Relaxed structures: Fm-3m Ca(111) on P212121 BaSiO3(001)

9 cells of Ca(111) on 5 of BaSiO3(001), with [2-31] along [2-10]; the film is strained by +4.6% and +1.3% in the plane and −0.9% along its normal. The learned potential PET-MAD placed the film on the substrate, for up to three pairs of terminations. DFT then relaxed up to 6 Å on each side of the interface, with the rest of the substrate held and the rest of the film rigid, and the same atoms of each slab alone.

The interface (Ba30Ca36O90Si30), relaxed in r2SCAN+rVV10:
186
Lattice="-9.1388 5.5765 0 -4.5694 -11.153 0 0 0 43.2" pbc="T T F"
O -5.666 -8.881 7.226
O -10.235 -3.305 7.226
O -5.666 -3.305 7.226
O -10.235 2.272 7.226
O -5.666 2.272 7.226
Ba -7.881 -7.36 7.516
Ba -3.311 -7.36 7.516
Ba -7.881 -1.784 7.516
Ba -3.311 -1.784 7.516
Ba -7.881 3.793 7.516
O -10.241 -5.999 8.012
O -5.672 -5.999 8.012
O -10.241 -0.422 8.012
O -5.672 -0.422 8.012
O -1.102 -0.422 8.012
Si -5.368 -10.025 8.282
Si -9.937 -4.449 8.282
Si -5.368 -4.449 8.282
Si -9.937 1.128 8.282
Si -5.368 1.128 8.282
O -12.868 -4.404 8.663
O -8.299 -4.404 8.663
O -3.729 -4.404 8.663
O -8.299 1.173 8.663
O -3.729 1.173 8.663
O -6.013 -9.638 9.792
O -10.582 -4.061 9.792
O -6.013 -4.061 9.792
O -10.582 1.515 9.792
O -6.013 1.515 9.792
Si -12.206 -3.92 10.11
Si -7.636 -3.92 10.11
Si -3.067 -3.92 10.11
Si -7.636 1.656 10.11
Si -3.067 1.656 10.11
O -7.934 -7.926 10.3
O -3.364 -7.926 10.3
O -7.934 -2.349 10.3
O -3.364 -2.349 10.3
O -7.934 3.227 10.3
Ba -10.164 -6.618 10.966
Ba -5.594 -6.618 10.966
Ba -10.164 -1.042 10.966
Ba -5.594 -1.042 10.966
Ba -1.025 -1.042 10.966
O -12.549 -4.912 11.315
O -7.98 -4.912 11.315
O -3.41 -4.912 11.315
O -7.98 0.664 11.315
O -3.41 0.664 11.315
O -5.727 -7.723 13.349
O -10.297 -2.147 13.349
O -5.727 -2.147 13.349
O -1.158 -2.147 13.349
O -5.727 3.43 13.349
Ba -12.654 -3.82 13.672
Ba -8.085 -3.82 13.672
Ba -3.515 -3.82 13.672
Ba -8.085 1.756 13.672
Ba -3.515 1.756 13.672
O -10.31 -5.129 14.26
O -5.74 -5.129 14.26
O -10.31 0.448 14.26
O -5.74 0.448 14.26
O -1.171 0.448 14.26
Si -10.61 -6.682 14.523
Si -6.04 -6.682 14.523
Si -10.61 -1.105 14.523
Si -6.04 -1.105 14.523
Si -1.471 -1.105 14.523
O -7.663 -6.795 14.892
O -3.093 -6.795 14.892
O -7.663 -1.219 14.892
O -3.093 -1.219 14.892
O -7.663 4.358 14.892
O -9.948 -7.146 15.981
O -5.378 -7.146 15.981
O -9.948 -1.569 15.981
O -5.378 -1.569 15.981
O -0.809 -1.569 15.981
Si -8.325 -7.26 16.35
Si -3.756 -7.26 16.35
Si -8.325 -1.683 16.35
Si -3.756 -1.683 16.35
Si -8.325 3.893 16.35
O -8.025 -8.812 16.613
O -12.595 -3.236 16.613
O -8.025 -3.236 16.613
O -3.456 -3.236 16.613
O -8.025 2.341 16.613
Ba -5.8 -10.121 17.201
Ba -10.37 -4.544 17.201
Ba -5.8 -4.544 17.201
Ba -10.37 1.032 17.201
Ba -5.8 1.032 17.201
O -12.582 -6.218 17.524
O -8.012 -6.218 17.524
O -3.443 -6.218 17.524
O -8.012 -0.641 17.524
O -3.443 -0.641 17.524
O -5.658 -9.092 19.606
O -10.223 -3.495 19.582
O -5.647 -3.524 19.587
O -10.216 2.054 19.602
O -5.617 2.039 19.662
Ba -7.875 3.715 19.826
Ba -7.888 -7.447 19.863
Ba -3.328 -7.421 19.866
Ba -7.902 -1.836 19.862
Ba -3.332 -1.848 19.85
O -10.22 -6.106 20.425
O -1.085 -0.549 20.441
O -5.693 -6.122 20.494
O -5.68 -0.57 20.488
O -10.264 -0.549 20.483
Si -5.339 -10.163 20.749
Si -9.915 -4.563 20.731
Si -5.366 -4.576 20.757
Si -9.938 0.992 20.764
Si -5.35 0.961 20.813
O -12.861 -4.516 21.134
O -8.299 -4.489 21.123
O -3.748 -4.53 21.151
O -8.32 1.031 21.162
O -3.744 0.983 21.246
O -5.99 -9.75 22.228
O -10.576 -4.136 22.201
O -6.024 -4.103 22.215
O -10.612 1.454 22.222
O -6.049 1.375 22.281
Si -12.195 -3.981 22.572
Si -7.648 -3.941 22.561
Si -3.096 -3.935 22.565
O -3.362 -2.353 22.618
Si -3.029 1.547 22.648
Si -7.671 1.641 22.572
O -7.882 3.233 22.552
O -7.894 -8.032 22.73
O -3.346 -7.983 22.685
O -7.931 -2.364 22.663
Ba -0.975 -1.208 23.245
Ba -10.103 -6.766 23.261
Ba -5.567 -6.744 23.335
Ba -10.15 -1.163 23.371
Ba -5.583 -1.179 23.364
O -12.501 -4.989 23.782
O -7.981 -4.929 23.777
O -3.458 -4.831 23.841
O -3.276 0.551 23.886
O -8.14 0.825 23.864
Ca -12.329 -5.052 26.014
Ca -8.017 -4.67 26.004
Ca -3.647 -4.218 26.011
Ca -8.532 1.54 25.971
Ca -3.021 0.214 26.125
Ca -5.177 3.058 27.087
Ca -5.535 -7.737 27.188
Ca -6.504 -1.375 27.24
Ca -10.531 -1.874 27.27
Ca -9.408 4.753 29.335
Ca -5.91 -4.986 29.624
Ca -9.974 -5.555 29.672
Ca -10.953 0.997 29.682
Ca -4.174 -1.434 29.909
Ca -6.983 1.535 29.873
Ca -7.516 -8.908 29.983
Ca -3.452 -8.303 30.108
Ca -8.432 -2.089 30.181
Ca -5.266 -9.62 32.999
Ca -7.805 -6.522 32.999
Ca -3.743 -5.903 32.999
Ca -10.343 -3.424 32.999
Ca -6.281 -2.805 32.999
Ca -2.22 -2.185 32.999
Ca -8.82 0.294 32.999
Ca -4.758 0.913 32.999
Ca -7.297 4.011 32.999
Ca -9.677 -7.859 36.076
Ca -5.615 -7.24 36.076
Ca -12.215 -4.761 36.076
Ca -8.154 -4.142 36.076
Ca -4.092 -3.522 36.076
Ca -10.692 -1.043 36.076
Ca -6.631 -0.424 36.076
Ca -2.569 0.196 36.076
Ca -9.169 2.674 36.076

The strained slab of Fm-3m Ca(111) alone (Ca36), relaxed in r2SCAN+rVV10:
36
Lattice="-9.1388 5.5765 0 -4.5694 -11.153 0 0 0 22.4" pbc="T T F"
Ca -5.576 -7.615 6.536
Ca -12.178 -5.129 6.545
Ca -8.116 -4.511 6.55
Ca -4.053 -3.895 6.543
Ca -10.654 -1.417 6.538
Ca -6.592 -0.795 6.54
Ca -2.533 -0.176 6.541
Ca -9.132 2.306 6.546
Ca -5.068 2.919 6.539
Ca -7.453 -8.925 9.624
Ca -9.994 -5.828 9.626
Ca -5.931 -5.208 9.627
Ca -12.531 -2.732 9.623
Ca -8.47 -2.112 9.623
Ca -4.409 -1.491 9.628
Ca -11.007 0.985 9.627
Ca -6.943 1.606 9.626
Ca -9.485 4.701 9.623
Ca -5.265 -9.655 12.786
Ca -7.803 -6.557 12.786
Ca -3.742 -5.937 12.786
Ca -10.342 -3.459 12.786
Ca -6.28 -2.839 12.786
Ca -2.218 -2.219 12.786
Ca -8.819 0.259 12.786
Ca -4.757 0.879 12.786
Ca -7.296 3.977 12.786
Ca -9.676 -7.894 15.864
Ca -5.614 -7.274 15.864
Ca -12.214 -4.796 15.864
Ca -8.152 -4.176 15.864
Ca -4.091 -3.556 15.864
Ca -10.691 -1.078 15.864
Ca -6.629 -0.458 15.864
Ca -2.568 0.161 15.864
Ca -9.168 2.64 15.864
